Relaxed structures: P-1 In4Sn3O12(001) on Pnma BaCu2S2(001)

2 cells of In4Sn3O12(001) on 2 of BaCu2S2(001), with [110] along [010]; the film is strained by −0.4% and −3.3% in the plane and +2.5% along its normal. The learned potential PET-MAD placed the film on the substrate, for up to three pairs of terminations. DFT then relaxed up to 6 Å on each side of the interface, with the rest of the substrate held and the rest of the film rigid, and the same atoms of each slab alone.

The interface (20 Ba, 40 Cu, 32 In, 96 O, 40 S and 24 Sn atoms), relaxed in r2SCAN+rVV10:
252
Lattice="8.0061 0 0 0 9.1885 0 0 0 64" pbc="T T F"
S 1 0.087 7.042
S 5.003 0.087 7.042
Ba 2.999 7.014 7.047
Ba 7.002 7.014 7.047
Cu 3.001 1.103 7.388
Cu 7.004 1.103 7.388
S 3.007 3.264 7.938
S 7.011 3.264 7.938
Cu 1.006 4.193 7.904
Cu 5.009 4.193 7.904
S 0.997 6.113 9.154
S 5 6.113 9.154
Cu 0.997 8.554 9.234
Cu 5 8.554 9.234
Cu 2.999 5.127 9.896
Cu 7.002 5.127 9.896
Ba 1.001 2.31 10.452
Ba 5.004 2.31 10.452
S 3.002 9.028 10.458
S 7.005 9.028 10.458
Ba 1.001 6.981 12.013
Ba 5.004 6.981 12.013
S 3.002 4.416 12.111
S 7.005 4.416 12.111
Cu 3.002 0.512 12.675
Cu 7.005 0.512 12.675
S 1.001 1.445 13.421
S 5.004 1.445 13.421
Cu 1.001 3.841 13.386
Cu 5.004 3.841 13.386
Cu 3.002 5.348 14.292
Cu 7.005 5.348 14.292
S 3.002 7.744 14.257
S 7.005 7.744 14.257
Cu 1.001 8.676 15.003
Cu 5.004 8.676 15.003
S 1.001 4.772 15.567
S 5.004 4.772 15.567
Ba 3.002 2.207 15.664
Ba 7.005 2.207 15.664
Ba 3.002 6.801 17.174
Ba 7.005 6.801 17.174
S 1.001 0.178 17.271
S 5.004 0.178 17.271
Cu 1.001 4.082 17.835
Cu 5.004 4.082 17.835
Cu 3.002 0.753 18.546
Cu 7.005 0.753 18.546
S 3.002 3.15 18.581
S 7.005 3.15 18.581
S 1.001 6.039 19.417
S 5.004 6.039 19.417
Cu 1.001 8.435 19.452
Cu 5.004 8.435 19.452
Cu 3.002 5.106 20.163
Cu 7.005 5.106 20.163
S 3.002 9.011 20.727
S 7.005 9.011 20.727
Ba 1.001 2.387 20.824
Ba 5.004 2.387 20.824
Ba 1.001 6.981 22.334
Ba 5.004 6.981 22.334
S 3.002 4.416 22.431
S 7.005 4.416 22.431
Cu 3.002 0.512 22.995
Cu 7.005 0.512 22.995
S 1.001 1.445 23.741
S 5.004 1.445 23.741
Cu 1.001 3.841 23.706
Cu 5.004 3.841 23.706
Cu 3.002 5.348 24.612
Cu 7.005 5.348 24.612
S 3.002 7.744 24.577
S 7.005 7.744 24.577
Cu 1.001 8.676 25.323
Cu 5.004 8.676 25.323
S 1.001 4.772 25.887
S 5.004 4.772 25.887
Ba 3.002 2.207 25.985
Ba 7.005 2.207 25.985
S 1.003 0.127 27.574
S 5.023 0.135 27.567
Ba 2.985 6.804 27.581
Ba 7.039 6.81 27.585
Cu 0.956 3.828 28.034
Cu 5.004 4.074 28.147
Cu 3.059 0.847 28.711
Cu 7.004 0.785 28.828
S 2.983 3.214 28.826
S 6.974 3.181 28.892
S 5.036 5.931 29.71
Cu 5.031 8.757 29.918
S 2.872 8.95 30.728
Ba 1.019 2.211 30.964
S 7.067 9.052 31.004
Cu 3.529 6.812 31.069
Cu 6.329 6.991 31.164
Cu 0.838 7.606 31.321
Ba 4.739 3.426 31.47
S 1.662 5.472 31.726
O 7.325 2.825 32.753
O 2.597 2.035 33.018
O 6.355 6.2 32.957
O 3.93 7.297 33.227
In 3.21 0.071 33.275
In 7.684 4.773 33.355
O 1.302 7.842 33.805
O 5.006 3.081 34.001
Sn 2.49 6.19 34.085
Sn 6.462 1.686 34.159
O 5.256 0.128 34.38
O 1.385 4.56 34.651
In 5.624 7.116 34.679
O 0.199 1.098 34.912
In 1.901 2.461 34.911
O 4.077 5.609 35.237
O 2.701 0.385 35.423
O 6.797 4.882 35.398
Sn 0.957 8.546 35.702
Sn 5.06 3.958 35.815
O 7.235 7.588 36.097
O 6.043 2.135 36.224
O 1.893 6.768 36.19
O 3.432 2.859 36.332
In 4.454 0.64 36.561
In 0.478 5.157 36.605
O 4.824 7.738 36.799
O 0.903 3.04 36.853
In 3.471 6.419 37.645
In 7.5 1.796 37.739
O 4.724 4.613 37.745
O 0.659 9.155 37.694
Sn 6.568 7.701 38.122
Sn 2.58 3.087 38.197
O 5.951 0.411 38.317
O 3.3 1.127 38.3
O 1.971 5 38.303
O 7.321 5.77 38.261
O 1.087 2.108 39.342
O 6.443 2.882 39.278
O 5.09 6.703 39.342
O 2.44 7.476 39.278
Sn 1.843 0.179 39.457
Sn 5.846 4.774 39.457
In 4.955 1.478 39.943
O 3.691 3.244 39.918
In 0.952 6.073 39.943
O 7.694 7.838 39.918
O 3.597 0.142 40.758
O 7.6 4.736 40.758
In 7.951 2.601 41.076
In 3.948 7.195 41.076
O 6.49 1.075 41.317
O 2.487 5.669 41.317
O 1.095 0.341 41.419
O 5.098 4.935 41.419
Sn 3.376 3.947 41.873
Sn 7.379 8.542 41.873
O 1.71 2.84 42.259
O 5.713 7.435 42.259
O 4.35 2.266 42.551
O 0.347 6.861 42.551
In 2.795 0.76 42.698
In 6.798 5.354 42.698
O 7.107 3.214 43.027
O 3.104 7.808 43.027
O 7.029 0.126 43.784
O 3.026 4.721 43.784
Sn 5.875 1.865 43.891
Sn 1.872 6.459 43.891
In 1.02 3.136 44.34
In 5.023 7.731 44.34
O 1.864 1.188 44.534
O 5.867 5.782 44.534
O 4.434 0.498 44.57
O 0.431 5.092 44.57
O 4.807 2.834 45.425
O 0.803 7.429 45.425
O 7.377 2.144 45.46
O 3.373 6.738 45.46
In 0.212 0.194 45.655
In 4.215 4.789 45.655
Sn 3.363 1.468 46.102
Sn 7.366 6.063 46.102
O 2.212 3.209 46.211
O 6.215 7.803 46.211
O 2.133 0.118 46.967
O 6.136 4.712 46.967
In 6.445 2.573 47.295
In 2.442 7.167 47.295
O 4.887 1.068 47.445
O 0.884 5.663 47.445
O 7.528 0.492 47.737
O 3.525 5.087 47.737
Sn 1.859 3.98 48.122
Sn 5.862 8.575 48.122
O 0.136 2.994 48.577
O 4.139 7.588 48.577
O 2.747 2.259 48.679
O 6.75 6.853 48.679
In 1.29 0.731 48.919
In 5.293 5.325 48.919
O 5.643 3.19 49.236
O 1.64 7.784 49.236
O 5.551 0.092 50.076
In 4.284 1.854 50.05
O 1.548 4.686 50.076
In 0.281 6.449 50.05
Sn 7.395 3.151 50.538
Sn 3.392 7.745 50.538
O 2.797 0.45 50.716
O 0.148 1.224 50.653
O 6.8 5.044 50.716
O 4.151 5.818 50.653
O 5.924 2.157 51.72
O 3.275 2.93 51.656
O 1.921 6.751 51.72
O 7.278 7.525 51.656
Sn 6.657 0.228 51.858
Sn 2.654 4.822 51.858
O 0.579 3.379 52.23
O 4.582 7.973 52.23
In 1.738 1.53 52.301
In 5.741 6.124 52.301
O 0.378 0.218 53.18
O 4.381 4.812 53.18
In 4.783 2.74 53.406
In 0.78 7.334 53.406
O 3.314 1.205 53.739
O 7.317 5.799 53.739
O 5.945 0.408 53.832
O 1.942 5.003 53.832
Sn 0.242 3.993 54.195
Sn 4.245 8.588 54.195
O 6.513 3.017 54.478
O 2.51 7.612 54.478
O 1.11 2.282 54.75
O 5.113 6.876 54.75
In 7.53 0.82 55.326
In 3.527 5.415 55.326
O 3.922 3.234 55.606
O 7.925 7.828 55.606
Sn 2.728 1.671 55.777
Sn 6.731 6.266 55.777
O 3.89 0.057 56.118
O 7.893 4.651 56.118
In 6.039 3.345 56.593
In 2.036 7.939 56.593
O 1.33 0.662 56.786
O 5.333 5.256 56.786
O 6.504 1.481 56.967
O 2.501 6.075 56.967

The strained slab of P-1 In4Sn3O12(001) alone (32 In, 96 O and 24 Sn atoms), relaxed in r2SCAN+rVV10:
152
Lattice="8.0061 0 0 0 9.1885 0 0 0 38.4" pbc="T T F"
O 2.705 1.846 7.249
O 6.708 6.44 7.249
O 7.877 2.664 7.429
O 3.874 7.258 7.429
In 7.166 4.574 7.607
In 3.163 9.168 7.607
O 5.319 3.268 8.088
O 1.316 7.863 8.088
Sn 6.481 1.66 8.435
Sn 2.478 6.254 8.435
O 5.295 0.096 8.585
O 1.292 4.691 8.585
In 1.676 2.508 8.876
In 5.679 7.103 8.876
O 0.086 1.036 9.466
O 4.088 5.63 9.466
O 2.699 0.294 9.73
O 6.702 4.888 9.73
Sn 4.965 3.922 10.002
Sn 0.962 8.517 10.002
O 3.275 2.903 10.382
O 7.278 7.497 10.381
O 5.9 2.125 10.461
O 1.897 6.718 10.461
In 4.426 0.59 10.793
In 0.423 5.184 10.793
O 0.836 3.108 11.017
O 4.838 7.702 11.018
In 7.485 1.791 11.885
In 3.482 6.386 11.885
O 4.638 4.532 11.973
O 0.635 9.126 11.972
Sn 2.559 3.094 12.34
Sn 6.562 7.688 12.34
O 5.945 0.398 12.525
O 3.286 1.153 12.498
O 1.942 4.992 12.525
O 7.289 5.747 12.498
O 1.066 2.096 13.543
O 6.422 2.87 13.478
O 5.069 6.691 13.543
O 2.419 7.464 13.478
Sn 1.822 0.167 13.657
Sn 5.825 4.761 13.657
In 4.934 1.466 14.143
O 3.67 3.231 14.118
In 0.931 6.06 14.143
O 7.673 7.826 14.118
O 3.576 0.13 14.958
O 7.579 4.724 14.958
In 7.93 2.588 15.276
In 3.927 7.183 15.276
O 6.469 1.063 15.517
O 2.466 5.657 15.517
O 1.074 0.328 15.619
O 5.077 4.923 15.619
Sn 3.355 3.935 16.073
Sn 7.358 8.53 16.073
O 1.689 2.828 16.459
O 5.692 7.423 16.459
O 4.329 2.254 16.752
O 0.326 6.848 16.752
In 2.774 0.748 16.898
In 6.777 5.342 16.898
O 7.086 3.202 17.227
O 3.083 7.796 17.227
O 7.008 0.114 17.985
O 3.005 4.708 17.985
Sn 5.854 1.853 18.091
Sn 1.851 6.447 18.091
In 0.999 3.124 18.54
In 5.002 7.718 18.54
O 1.843 1.176 18.734
O 5.846 5.77 18.734
O 4.413 0.485 18.77
O 0.41 5.08 18.77
O 4.785 2.822 19.625
O 0.782 7.417 19.625
O 7.356 2.132 19.66
O 3.352 6.726 19.66
In 0.191 0.182 19.855
In 4.194 4.776 19.855
Sn 3.342 1.456 20.302
Sn 7.345 6.051 20.302
O 2.191 3.197 20.411
O 6.194 7.791 20.411
O 2.112 0.105 21.167
O 6.115 4.7 21.167
In 6.424 2.561 21.495
In 2.421 7.155 21.495
O 4.866 1.056 21.645
O 0.863 5.65 21.645
O 7.507 0.48 21.938
O 3.504 5.074 21.938
Sn 1.838 3.968 22.322
Sn 5.841 8.562 22.322
O 0.115 2.982 22.777
O 4.117 7.576 22.777
O 2.726 2.247 22.88
O 6.729 6.841 22.88
In 1.269 0.719 23.119
In 5.272 5.313 23.119
O 5.622 3.178 23.436
O 1.619 7.772 23.436
O 5.53 0.08 24.276
In 4.263 1.842 24.25
O 1.527 4.674 24.276
In 0.26 6.436 24.25
Sn 7.374 3.139 24.738
Sn 3.371 7.733 24.738
O 2.776 0.438 24.916
O 0.127 1.212 24.853
O 6.779 5.032 24.916
O 4.13 5.806 24.853
O 5.903 2.145 25.921
O 3.254 2.918 25.856
O 1.9 6.739 25.921
O 7.257 7.512 25.856
Sn 6.636 0.216 26.058
Sn 2.632 4.81 26.058
O 0.558 3.367 26.431
O 4.561 7.961 26.431
In 1.716 1.518 26.502
In 5.72 6.112 26.502
O 0.357 0.206 27.38
O 4.36 4.8 27.38
In 4.762 2.727 27.607
In 0.759 7.322 27.607
O 3.293 1.192 27.939
O 7.296 5.787 27.939
O 5.924 0.396 28.032
O 1.921 4.99 28.032
Sn 0.221 3.981 28.395
Sn 4.224 8.575 28.395
O 6.492 3.005 28.678
O 2.489 7.599 28.678
O 1.089 2.27 28.951
O 5.092 6.864 28.951
In 7.509 0.808 29.526
In 3.506 5.402 29.526
O 3.901 3.222 29.806
O 7.904 7.816 29.806
Sn 2.707 1.659 29.977
Sn 6.71 6.253 29.977
O 3.869 0.044 30.319
O 7.872 4.639 30.319
In 6.018 3.333 30.794
In 2.014 7.927 30.794
O 1.309 0.649 30.986
O 5.312 5.244 30.986
O 6.483 1.469 31.167
O 2.48 6.063 31.167

The interface (20 Ba, 40 Cu, 32 In, 96 O, 40 S and 24 Sn atoms), relaxed in r2SCAN+rVV10:
252
Lattice="8.0061 0 0 0 9.1885 0 0 0 64" pbc="T T F"
S 3 9.13 6.922
S 7.003 9.13 6.922
Ba 0.998 2.215 7.044
Ba 5.001 2.215 7.044
Ba 0.999 7.1 8.278
Ba 5.002 7.1 8.278
S 3.006 4.504 8.419
S 7.009 4.504 8.419
Cu 3.004 0.512 9.139
Cu 7.007 0.512 9.139
Cu 1.002 3.898 9.742
Cu 5.005 3.898 9.742
S 1.002 1.521 9.879
S 5.005 1.521 9.879
Cu 3.002 5.357 10.632
Cu 7.005 5.357 10.632
S 3.004 7.747 10.608
S 7.007 7.747 10.608
Cu 1.003 8.623 11.407
Cu 5.006 8.623 11.407
S 1.002 4.799 11.944
S 5.005 4.799 11.944
Ba 3.003 2.248 12.062
Ba 7.006 2.248 12.062
Ba 3.002 6.801 13.542
Ba 7.005 6.801 13.542
S 1.001 0.178 13.639
S 5.004 0.178 13.639
Cu 1.001 4.082 14.204
Cu 5.004 4.082 14.204
Cu 3.002 0.753 14.915
Cu 7.005 0.753 14.915
S 3.002 3.15 14.949
S 7.005 3.15 14.949
S 1.001 6.039 15.785
S 5.004 6.039 15.785
Cu 1.001 8.435 15.82
Cu 5.004 8.435 15.82
Cu 3.002 5.106 16.531
Cu 7.005 5.106 16.531
S 3.002 9.011 17.096
S 7.005 9.011 17.096
Ba 1.001 2.387 17.193
Ba 5.004 2.387 17.193
Ba 1.001 6.981 18.702
Ba 5.004 6.981 18.702
S 3.002 4.416 18.799
S 7.005 4.416 18.799
Cu 3.002 0.512 19.364
Cu 7.005 0.512 19.364
S 1.001 1.445 20.11
S 5.004 1.445 20.11
Cu 1.001 3.841 20.075
Cu 5.004 3.841 20.075
S 3.002 7.744 20.945
S 7.005 7.744 20.945
Cu 3.002 5.348 20.98
Cu 7.005 5.348 20.98
Cu 1.001 8.676 21.691
Cu 5.004 8.676 21.691
S 1.001 4.772 22.256
S 5.004 4.772 22.256
Ba 3.002 2.207 22.353
Ba 7.005 2.207 22.353
Ba 3.002 6.801 23.862
Ba 7.005 6.801 23.862
S 1.001 0.178 23.959
S 5.004 0.178 23.959
Cu 1.001 4.082 24.524
Cu 5.004 4.082 24.524
Cu 3.002 0.753 25.235
Cu 7.005 0.753 25.235
S 3.002 3.15 25.27
S 7.005 3.15 25.27
S 1.001 6.039 26.106
S 5.004 6.039 26.106
Cu 1.001 8.435 26.14
Cu 5.004 8.435 26.14
Cu 3.003 5.123 26.779
Cu 7.019 5.157 26.885
S 3.044 9.046 27.436
S 7.021 8.994 27.355
Ba 0.969 2.321 27.463
Ba 5.062 2.398 27.593
S 2.941 4.379 28.937
Ba 5.07 7.038 29.021
Ba 1.141 7.066 29.06
S 7.062 4.416 29.226
Cu 3.038 0.746 29.59
Cu 1.113 3.768 30.233
S 1.063 1.519 30.502
Cu 7.044 0.597 30.577
S 4.975 1.431 30.586
Cu 5.472 3.655 30.712
Cu 3.314 5.031 30.963
S 7.071 7.548 31.19
Cu 7.3 5.146 31.327
S 3.232 7.271 31.605
Cu 2.088 0.009 31.752
Cu 4.972 8.867 32.072
O 4.469 4.25 32.415
O 7.53 5.359 33.226
O 3.382 0.816 33.262
O 0.695 9.156 33.355
Sn 3.872 2.692 33.53
Sn 7.864 7.326 33.542
In 3.188 5.854 33.686
O 2.279 3.964 33.938
O 6.055 8.6 33.882
In 7.18 1.203 34.114
O 5.811 2.726 34.425
O 1.752 7.103 34.585
In 2.227 0.154 34.938
In 6.41 4.781 34.915
O 4.822 6.184 34.9
O 0.774 1.76 35.284
O 7.31 6.949 35.528
O 3.421 2.311 35.584
Sn 5.555 7.908 35.771
Sn 1.739 3.408 35.872
O 0.073 4.492 36.186
O 3.898 8.916 36.175
O 6.594 0.513 36.382
O 2.696 5.093 36.519
In 1.111 6.57 36.631
In 5.139 2.047 36.701
O 5.478 4.165 36.888
O 1.35 8.713 36.906
O 5.276 7.141 37.672
Sn 0.139 0.844 37.812
O 1.255 2.617 37.764
Sn 4.171 5.412 37.868
In 7.349 4.161 38.245
In 3.28 8.747 38.257
O 4.137 1.498 38.461
O 6.681 2.207 38.476
O 0.139 6.117 38.462
O 2.701 6.799 38.525
O 3.074 4.441 39.343
O 7.077 9.035 39.343
O 1.641 0.537 39.379
O 5.644 5.132 39.379
In 2.482 2.487 39.573
In 6.485 7.081 39.573
Sn 5.633 1.213 40.021
Sn 1.63 5.807 40.021
O 0.479 4.067 40.129
O 4.482 8.661 40.129
O 4.403 2.564 40.885
O 0.4 7.158 40.885
In 0.709 0.109 41.214
In 4.712 4.703 41.214
O 7.157 1.613 41.364
O 3.154 6.207 41.364
O 1.792 2.189 41.656
O 5.795 6.783 41.656
Sn 0.127 3.295 42.04
Sn 4.13 7.89 42.04
O 6.409 4.282 42.495
O 2.406 8.876 42.495
O 5.017 0.422 42.598
O 1.014 5.017 42.598
In 3.56 1.951 42.837
In 7.563 6.545 42.837
O 3.91 4.086 43.154
O 7.913 8.68 43.154
In 6.554 0.827 43.969
O 7.821 2.59 43.995
In 2.551 5.421 43.969
O 3.818 7.184 43.995
Sn 5.662 4.125 44.457
Sn 1.659 8.719 44.457
O 2.418 1.458 44.571
O 5.067 2.231 44.635
O 6.421 6.052 44.571
O 1.064 6.826 44.635
O 0.188 0.524 45.639
O 1.542 4.345 45.575
O 4.191 5.119 45.639
O 5.545 8.94 45.575
Sn 0.945 2.454 45.754
Sn 4.947 7.048 45.754
In 4.056 1.155 46.239
O 6.795 3.984 46.215
In 0.053 5.749 46.239
O 2.792 8.578 46.215
O 2.698 2.491 47.054
O 6.701 7.086 47.054
In 7.052 0.033 47.372
In 3.049 4.627 47.372
O 5.591 1.558 47.614
O 1.588 6.152 47.614
O 0.197 2.292 47.716
O 4.2 6.887 47.716
Sn 6.48 3.28 48.17
Sn 2.477 7.874 48.17
O 4.815 4.387 48.556
O 0.812 8.981 48.556
O 3.451 0.367 48.848
O 7.454 4.961 48.848
In 1.897 1.873 48.994
In 5.9 6.467 48.994
O 2.206 4.013 49.324
O 6.209 8.607 49.324
O 6.13 2.507 50.081
O 2.127 7.101 50.081
Sn 4.977 0.768 50.188
Sn 0.974 5.363 50.188
In 4.125 4.091 50.636
In 0.122 8.685 50.636
O 0.965 1.445 50.831
O 4.968 6.039 50.831
O 3.535 2.135 50.867
O 7.538 6.73 50.867
O 7.911 4.393 51.721
O 3.908 8.987 51.721
O 6.478 0.489 51.757
O 2.475 5.083 51.757
In 7.294 2.427 51.998
In 3.291 7.022 51.998
Sn 2.427 1.169 52.381
Sn 6.43 5.763 52.381
O 5.377 3.955 52.455
O 1.374 8.549 52.455
O 1.155 2.445 53.299
O 5.159 7.039 53.299
In 1.451 4.552 53.511
In 5.454 9.146 53.511
O 3.955 1.473 53.784
O 7.958 6.067 53.784
O 6.634 2.152 54.101
O 2.631 6.747 54.101
Sn 4.971 3.232 54.358
Sn 0.968 7.826 54.358
O 3.18 4.149 54.566
O 7.183 8.744 54.566
O 1.739 0.367 54.984
O 5.742 4.961 54.984
In 0.258 1.839 55.494
In 4.261 6.433 55.494
O 0.725 3.996 55.695
O 4.728 8.59 55.695
In 3.404 0.909 56.057
In 7.407 5.503 56.057
O 4.492 2.692 56.302
O 0.489 7.287 56.302
Sn 2.72 3.844 56.554
Sn 6.723 8.439 56.554
O 1.96 2.084 57.038
O 5.963 6.678 57.038
O 7.146 1.042 57.072
O 3.143 5.636 57.072

The strained slab of P-1 In4Sn3O12(001) alone (32 In, 96 O and 24 Sn atoms), relaxed in r2SCAN+rVV10:
152
Lattice="8.0061 0 0 0 9.1885 0 0 0 38.4" pbc="T T F"
O 3.441 0.963 7.248
O 7.444 5.557 7.248
O 4.633 4.501 7.279
O 0.63 9.095 7.279
Sn 3.868 2.749 7.765
Sn 7.87 7.343 7.766
O 2.097 3.894 8.009
O 6.1 8.488 8.009
In 7.184 1.084 8.255
In 3.181 5.678 8.255
O 5.863 2.587 8.624
O 1.859 7.182 8.624
In 2.321 0.156 8.827
In 6.324 4.75 8.827
O 0.837 1.632 9.334
O 4.84 6.226 9.335
O 3.407 2.445 9.751
O 7.41 7.038 9.751
Sn 1.615 3.362 9.947
Sn 5.618 7.956 9.946
O 7.964 4.445 10.212
O 3.962 9.039 10.212
O 6.639 0.519 10.527
O 2.637 5.113 10.527
In 5.142 2.038 10.799
In 1.139 6.632 10.8
O 5.434 4.15 11
O 1.431 8.744 11.001
O 1.218 2.633 11.85
O 5.221 7.227 11.85
Sn 0.165 0.831 11.919
Sn 4.168 5.425 11.919
In 7.304 4.165 12.308
In 3.301 8.759 12.308
O 4.129 1.507 12.563
O 6.683 2.203 12.581
O 0.125 6.101 12.564
O 2.68 6.797 12.581
O 3.066 4.45 13.432
O 7.069 9.044 13.432
O 1.633 0.546 13.468
O 5.636 5.141 13.468
In 2.474 2.496 13.663
In 6.477 7.09 13.663
Sn 5.625 1.222 14.11
Sn 1.622 5.816 14.11
O 0.471 4.076 14.218
O 4.474 8.67 14.218
O 4.395 2.573 14.975
O 0.392 7.167 14.975
In 0.701 0.117 15.303
In 4.704 4.712 15.303
O 7.149 1.622 15.453
O 3.146 6.216 15.453
O 1.784 2.198 15.745
O 5.787 6.792 15.745
Sn 0.118 3.304 16.13
Sn 4.122 7.898 16.13
O 6.401 4.291 16.585
O 2.398 8.885 16.585
O 5.009 0.431 16.687
O 1.006 5.026 16.687
In 3.552 1.96 16.927
In 7.555 6.554 16.927
O 3.902 4.095 17.244
O 7.905 8.689 17.244
In 6.546 0.836 18.058
O 7.813 2.598 18.084
In 2.543 5.43 18.058
O 3.81 7.193 18.084
Sn 5.654 4.133 18.546
Sn 1.651 8.728 18.546
O 2.41 1.466 18.661
O 5.059 2.24 18.724
O 6.413 6.061 18.661
O 1.056 6.835 18.724
O 0.18 0.533 19.728
O 1.534 4.354 19.664
O 4.183 5.128 19.728
O 5.537 8.948 19.664
Sn 0.936 2.463 19.843
Sn 4.939 7.057 19.843
In 4.048 1.164 20.329
O 6.787 3.993 20.304
In 0.045 5.758 20.329
O 2.784 8.587 20.304
O 2.69 2.5 21.143
O 6.693 7.095 21.143
In 7.044 0.041 21.462
In 3.041 4.636 21.462
O 5.583 1.567 21.703
O 1.58 6.161 21.703
O 0.189 2.301 21.805
O 4.192 6.896 21.805
Sn 6.472 3.289 22.259
Sn 2.469 7.883 22.259
O 4.807 4.396 22.645
O 0.804 8.99 22.645
O 3.443 0.376 22.937
O 7.446 4.97 22.937
In 1.889 1.882 23.084
In 5.892 6.476 23.084
O 2.198 4.022 23.413
O 6.201 8.616 23.413
O 6.122 2.516 24.17
O 2.119 7.11 24.17
Sn 4.969 0.777 24.277
Sn 0.966 5.372 24.277
In 4.117 4.1 24.726
In 0.114 8.694 24.726
O 0.957 1.454 24.92
O 4.96 6.048 24.92
O 3.527 2.144 24.956
O 7.53 6.739 24.956
O 6.47 0.498 25.846
O 7.903 4.402 25.811
O 2.467 5.092 25.846
O 3.9 8.996 25.811
In 7.286 2.436 26.087
In 3.283 7.031 26.087
Sn 2.419 1.178 26.47
O 5.369 3.964 26.544
Sn 6.422 5.772 26.47
O 1.366 8.558 26.544
O 1.147 2.454 27.388
O 5.151 7.048 27.388
In 1.443 4.561 27.6
In 5.446 9.155 27.6
O 3.947 1.482 27.873
O 7.95 6.076 27.873
O 6.626 2.161 28.19
O 2.623 6.755 28.19
Sn 4.963 3.24 28.447
Sn 0.96 7.835 28.447
O 3.172 4.158 28.655
O 7.175 8.752 28.655
O 1.731 0.376 29.073
O 5.734 4.97 29.073
In 0.25 1.847 29.583
In 4.253 6.442 29.583
O 0.717 4.005 29.785
O 4.72 8.599 29.785
In 3.396 0.917 30.146
In 7.399 5.512 30.146
O 4.484 2.701 30.391
O 0.481 7.295 30.391
Sn 2.712 3.853 30.644
Sn 6.715 8.448 30.644
O 1.952 2.093 31.127
O 5.955 6.687 31.127
O 7.138 1.051 31.161
O 3.135 5.645 31.161
